Relaxed structures: Fm-3m YB12(100) on I-4 ZnGa2Se4(100)

2 cells of YB12(100) on 1 of ZnGa2Se4(100), with [011] along [010]; the film is strained by +4.5% and +2.7% in the plane and −1.7% along its normal. The learned potential PET-MAD placed the film on the substrate, for up to three pairs of terminations. DFT then relaxed up to 6 Å on each side of the interface, with the rest of the substrate held and the rest of the film rigid, and the same atoms of each slab alone.

The interface (72 B, 14 Ga, 28 Se, 6 Y and 7 Zn atoms), relaxed in r2SCAN+rVV10:
127
Lattice="5.5327 0 0 0 10.8763 0 0 0 44.8" pbc="T T F"
Se 1.448 1.269 7.189
Se 4.108 4.161 7.291
Ga 2.735 2.649 8.537
Zn 0.331 0.429 9.026
Ga 5.198 5.013 9.117
Se 4.11 6.917 10.056
Se 1.465 9.426 10.102
Se 1.405 3.945 10.247
Se 4.124 1.496 10.258
Zn 2.758 5.484 11.569
Ga 0.014 8.172 11.571
Ga 2.786 10.86 11.553
Se 1.337 1.426 12.868
Se 4.229 4.01 12.896
Se 1.437 6.887 13.041
Se 4.061 9.427 13.007
Zn 0 0 14.336
Ga 2.766 2.719 14.336
Ga 0 5.438 14.336
Se 4.096 6.887 15.631
Se 1.472 9.427 15.665
Se 4.204 1.449 15.808
Se 1.295 3.989 15.773
Ga 2.766 0 17.102
Zn 2.766 5.438 17.102
Ga 0 8.157 17.102
Se 1.329 1.449 18.397
Se 4.238 3.989 18.432
Se 4.061 9.427 18.54
Se 1.437 6.887 18.574
Zn 0 0 19.869
Ga 2.766 2.719 19.869
Ga 0 5.438 19.869
Se 4.093 6.892 21.211
Se 1.382 9.275 21.158
Se 4.191 1.39 21.316
Se 1.33 4.047 21.295
Ga 2.683 10.749 22.475
Zn 2.694 5.542 22.746
Ga 5.512 8.084 22.755
Se 1.438 1.592 23.554
Se 4.426 4.175 23.82
Se 3.99 9.452 24.061
Se 1.343 6.857 24.394
Zn 5.138 0.609 24.855
Ga 3.392 2.244 24.876
Ga 0.039 5.094 25.762
Se 2.118 3.706 26.402
Se 0.932 10.453 26.513
B 4.974 4.674 27.928
B 1.421 2.632 28.044
B 3.26 4.547 28.02
B 1.393 0.924 28.063
Y 4.199 1.806 28.086
B 5.166 10.003 28.052
Y 4.155 7.277 28.151
B 1.36 6.456 28.25
B 1.376 8.069 28.318
B 3.5 10.022 28.363
B 0.397 3.616 29.109
B 2.353 3.586 29.246
B 2.322 5.444 29.213
B 0.368 5.47 29.23
B 2.416 9.041 29.232
B 0.486 0.058 29.343
B 2.385 0.086 29.257
B 0.446 9.089 29.303
B 5.067 2.751 30.414
B 3.248 0.932 30.509
B 3.231 2.753 30.484
B 3.214 6.32 30.477
B 5.062 6.343 30.496
B 3.266 8.158 30.487
B 5.102 8.193 30.512
B 5.12 0.914 30.554
B 0.503 1.923 31.718
B 2.281 1.879 31.73
B 4.188 3.656 31.723
Y 1.382 4.544 31.678
B 4.144 5.392 31.719
B 0.506 7.287 31.718
B 2.281 7.275 31.71
B 4.148 9.101 31.746
Y 1.402 9.974 31.724
B 4.137 10.838 31.725
B 3.215 0.902 32.923
B 5.1 0.901 32.915
B 3.215 6.34 32.923
B 5.1 6.339 32.915
B 3.241 2.732 33
B 5.078 2.736 32.992
B 3.241 8.17 33
B 5.078 8.174 32.992
B 0.459 0.03 34.168
B 0.472 3.638 34.217
B 2.34 3.611 34.214
B 2.296 5.436 34.166
B 0.459 5.468 34.168
B 2.34 9.049 34.214
B 0.472 9.076 34.217
B 2.296 10.874 34.166
Y 4.151 1.81 35.221
Y 4.151 7.248 35.221
B 1.364 0.939 35.441
B 1.416 2.682 35.445
B 3.269 4.553 35.446
B 5.051 4.6 35.445
B 1.364 6.377 35.441
B 1.416 8.12 35.445
B 3.269 9.991 35.446
B 5.051 10.039 35.445
B 2.441 0.149 36.641
B 0.329 3.497 36.593
B 2.441 5.588 36.641
B 0.329 8.935 36.593
B 2.086 3.85 36.864
B 0.7 5.233 36.88
B 2.086 9.289 36.864
B 0.7 10.671 36.88
B 3.554 1.213 37.627
B 4.752 2.432 37.6
B 3.554 6.651 37.627
B 4.752 7.87 37.6
B 5.18 0.808 37.665
B 3.124 2.829 37.653
B 5.18 6.246 37.665
B 3.124 8.268 37.653

The strained slab of Fm-3m YB12(100) alone (72 B and 6 Y atoms), relaxed in r2SCAN+rVV10:
78
Lattice="5.5327 0 0 0 10.8763 0 0 0 23.04" pbc="T T F"
B 1.71 0.783 6.699
B 3.066 10.337 6.72
Y 4.172 1.888 6.788
B 3.354 4.587 6.84
B 1.417 6.411 6.821
Y 4.124 7.197 6.806
B 4.967 4.588 6.877
B 1.391 8.032 6.931
B 1.501 2.43 6.958
B 4.761 10.129 6.978
B 0.452 3.536 7.803
B 0.294 9.032 7.779
B 0.437 0.109 7.865
B 2.408 3.574 7.856
B 0.466 5.476 7.912
B 2.346 5.465 7.929
B 2.364 9.095 7.851
B 2.251 10.875 8.132
B 3.269 2.714 9.135
B 5.1 2.737 9.11
B 3.222 8.178 9.112
B 5.046 8.163 9.089
B 5.071 0.935 9.151
B 3.225 6.34 9.169
B 5.106 6.324 9.178
B 3.185 0.881 9.277
B 0.503 1.897 10.381
B 2.274 1.909 10.408
B 4.178 3.653 10.377
Y 1.409 4.549 10.355
B 4.157 5.389 10.373
B 0.499 7.336 10.365
B 2.278 7.324 10.372
B 4.179 9.083 10.376
Y 1.37 9.963 10.383
B 4.202 10.821 10.384
B 3.221 0.905 11.581
B 5.106 0.904 11.572
B 5.084 2.739 11.65
B 3.221 6.343 11.581
B 5.106 6.342 11.572
B 5.084 8.177 11.65
B 3.247 2.736 11.658
B 3.247 8.174 11.658
B 0.465 0.033 12.825
B 2.303 0.001 12.823
B 2.303 5.439 12.823
B 0.465 5.471 12.825
B 0.479 3.641 12.875
B 2.346 3.614 12.871
B 0.479 9.079 12.875
B 2.346 9.052 12.871
Y 4.157 1.814 13.878
Y 4.157 7.252 13.878
B 1.37 0.942 14.099
B 1.423 2.685 14.103
B 3.276 4.556 14.103
B 5.057 4.604 14.103
B 1.37 6.38 14.099
B 1.423 8.123 14.103
B 3.276 9.994 14.103
B 5.057 10.042 14.103
B 2.447 0.153 15.299
B 0.335 3.501 15.251
B 2.447 5.591 15.299
B 0.335 8.939 15.251
B 2.092 3.854 15.522
B 0.707 5.237 15.537
B 2.092 9.292 15.522
B 0.707 10.675 15.537
B 5.186 0.811 16.323
B 3.561 1.216 16.285
B 4.759 2.435 16.257
B 3.131 2.833 16.311
B 5.186 6.249 16.323
B 3.561 6.654 16.285
B 4.759 7.873 16.257
B 3.131 8.271 16.311

The interface (72 B, 14 Ga, 28 Se, 6 Y and 7 Zn atoms), relaxed in r2SCAN+rVV10:
127
Lattice="5.5327 0 0 0 10.8763 0 0 0 43.2" pbc="T T F"
Se 1.448 1.269 6.583
Se 4.108 4.161 6.685
Ga 2.735 2.649 7.931
Zn 0.331 0.429 8.42
Ga 5.198 5.013 8.511
Se 4.11 6.917 9.451
Se 1.465 9.426 9.496
Se 1.405 3.945 9.641
Se 4.124 1.496 9.652
Ga 2.786 10.86 10.947
Zn 2.758 5.484 10.963
Ga 0.014 8.172 10.965
Se 1.337 1.426 12.262
Se 4.229 4.01 12.29
Se 1.437 6.887 12.435
Se 4.061 9.427 12.401
Zn 0 0 13.73
Ga 2.766 2.719 13.73
Ga 0 5.438 13.73
Se 4.096 6.887 15.025
Se 1.472 9.427 15.059
Se 4.204 1.449 15.202
Se 1.295 3.989 15.167
Ga 2.766 0 16.497
Zn 2.766 5.438 16.497
Ga 0 8.157 16.497
Se 1.329 1.449 17.791
Se 4.238 3.989 17.826
Se 4.061 9.427 17.934
Se 1.437 6.887 17.968
Zn 0 0 19.263
Ga 2.766 2.719 19.263
Ga 0 5.438 19.263
Se 4.062 6.913 20.51
Se 1.471 9.376 20.542
Se 4.207 1.429 20.741
Se 1.282 3.989 20.7
Zn 2.62 5.579 22.026
Ga 5.501 8.153 21.993
Ga 2.833 10.757 21.976
Se 4.21 4.085 23.103
Se 1.347 1.058 23.436
Se 4.121 9.388 23.517
Se 1.265 6.949 23.572
Ga 2.917 2.54 24.419
Ga 5.232 5.432 24.878
Zn 0.478 10.159 25.08
Se 1.76 4.342 25.635
Se 4.729 1.866 25.861
B 4.828 5.432 27.003
B 4.162 0.306 27.105
B 4.548 3.596 27.142
B 4.455 9.535 27.097
B 0.676 9.639 27.141
B 0.962 5.843 27.188
B 1.35 0.221 27.288
B 0.666 4.086 27.326
B 3.536 8.38 28.041
B 2.001 6.83 28.052
B 1.99 1.449 28.176
B 3.785 6.545 28.16
B 1.722 8.598 28.233
B 3.486 2.959 28.321
B 3.675 1.164 28.482
B 1.671 3.179 28.498
B 0.871 7.533 29.428
B 4.603 7.542 29.41
B 2.758 5.79 29.477
B 2.715 9.428 29.459
B 2.607 0.295 29.56
B 0.83 2.047 29.555
B 4.626 2.098 29.558
B 2.746 4.06 29.553
Y 5.455 4.867 29.587
Y 5.484 10.324 29.569
B 1.771 3.085 30.683
B 3.673 3.079 30.711
B 1.784 6.661 30.718
B 1.794 8.481 30.691
B 3.686 8.519 30.661
B 1.772 1.218 30.805
B 3.618 1.227 30.766
B 3.638 6.708 30.757
B 0.865 3.952 31.912
B 4.563 3.954 31.904
B 0.865 9.39 31.912
B 4.563 9.392 31.904
B 4.539 0.345 31.981
B 0.894 0.35 31.991
B 0.894 5.788 31.991
B 4.539 5.783 31.981
B 5.472 1.306 33.165
Y 2.714 2.145 33.205
B 5.471 3.026 33.161
B 1.841 4.804 33.163
B 3.596 4.802 33.165
B 5.472 6.744 33.165
Y 2.714 7.583 33.205
B 5.471 8.464 33.161
B 1.841 10.242 33.163
B 3.596 10.24 33.165
B 0.885 0.342 34.341
B 0.885 5.78 34.341
B 4.544 0.341 34.357
B 0.87 3.945 34.406
B 4.56 3.948 34.418
B 4.544 5.779 34.357
B 0.87 9.383 34.406
B 4.56 9.386 34.418
B 1.776 1.207 35.609
B 3.656 1.197 35.632
B 1.776 6.645 35.609
B 3.656 6.635 35.632
B 1.731 3.079 35.681
B 3.699 3.092 35.699
B 1.731 8.517 35.681
B 3.699 8.53 35.699
B 2.69 0.265 36.713
B 0.774 2.07 36.695
B 4.68 2.08 36.677
B 2.699 4.096 36.654
Y 5.482 4.87 36.709
B 2.69 5.704 36.713
B 0.774 7.508 36.695
B 4.68 7.518 36.677
B 2.699 9.535 36.654
Y 5.482 10.308 36.709

The strained slab of Fm-3m YB12(100) alone (72 B and 6 Y atoms), relaxed in r2SCAN+rVV10:
78
Lattice="5.5327 0 0 0 10.8763 0 0 0 23.04" pbc="T T F"
B 4.705 5.423 6.746
B 4.705 10.862 6.746
B 0.769 0.385 6.804
B 4.282 3.829 6.821
B 0.366 4.206 6.82
B 0.769 5.823 6.804
B 4.282 9.268 6.821
B 0.366 9.644 6.82
B 1.833 1.381 7.587
B 3.251 2.798 7.601
B 1.833 6.819 7.587
B 3.251 8.236 7.601
B 3.587 1.048 7.736
B 3.587 6.486 7.736
B 1.479 3.138 7.833
B 1.479 8.576 7.833
B 2.568 0.266 8.996
B 0.675 2.027 8.998
B 4.401 2.028 8.987
B 2.567 3.942 8.995
B 2.568 5.704 8.996
B 0.675 7.465 8.999
B 4.401 7.466 8.986
B 2.567 9.381 8.995
Y 5.309 4.823 9.235
Y 5.309 10.261 9.235
B 1.623 2.99 10.238
B 3.496 3.015 10.219
B 1.623 8.428 10.238
B 3.496 8.454 10.219
B 1.611 1.152 10.267
B 3.45 1.19 10.312
B 1.611 6.59 10.267
B 3.45 6.628 10.312
B 4.4 3.888 11.447
B 4.4 9.326 11.447
B 0.731 0.284 11.534
B 4.375 0.279 11.525
B 0.702 3.886 11.455
B 0.731 5.722 11.534
B 4.375 5.717 11.525
B 0.702 9.324 11.455
B 5.308 1.24 12.708
Y 2.55 2.079 12.748
B 5.307 2.96 12.704
B 1.678 4.737 12.707
B 3.433 4.736 12.709
B 5.308 6.678 12.708
Y 2.55 7.517 12.748
B 5.307 8.398 12.704
B 1.678 10.176 12.707
B 3.433 10.174 12.709
B 0.721 0.276 13.885
B 4.381 0.275 13.9
B 0.706 3.879 13.95
B 0.721 5.714 13.885
B 4.381 5.713 13.9
B 0.706 9.317 13.95
B 4.397 3.882 13.962
B 4.397 9.32 13.962
B 1.613 1.141 15.152
B 3.492 1.131 15.176
B 1.567 3.013 15.225
B 3.535 3.026 15.242
B 1.613 6.579 15.152
B 3.492 6.569 15.176
B 1.567 8.451 15.225
B 3.535 8.464 15.242
B 0.611 2.004 16.239
B 4.516 2.014 16.221
B 2.536 4.03 16.197
B 0.611 7.442 16.239
B 4.516 7.452 16.221
B 2.536 9.469 16.197
B 2.527 0.199 16.257
Y 5.319 4.804 16.253
B 2.527 5.638 16.257
Y 5.319 10.242 16.253
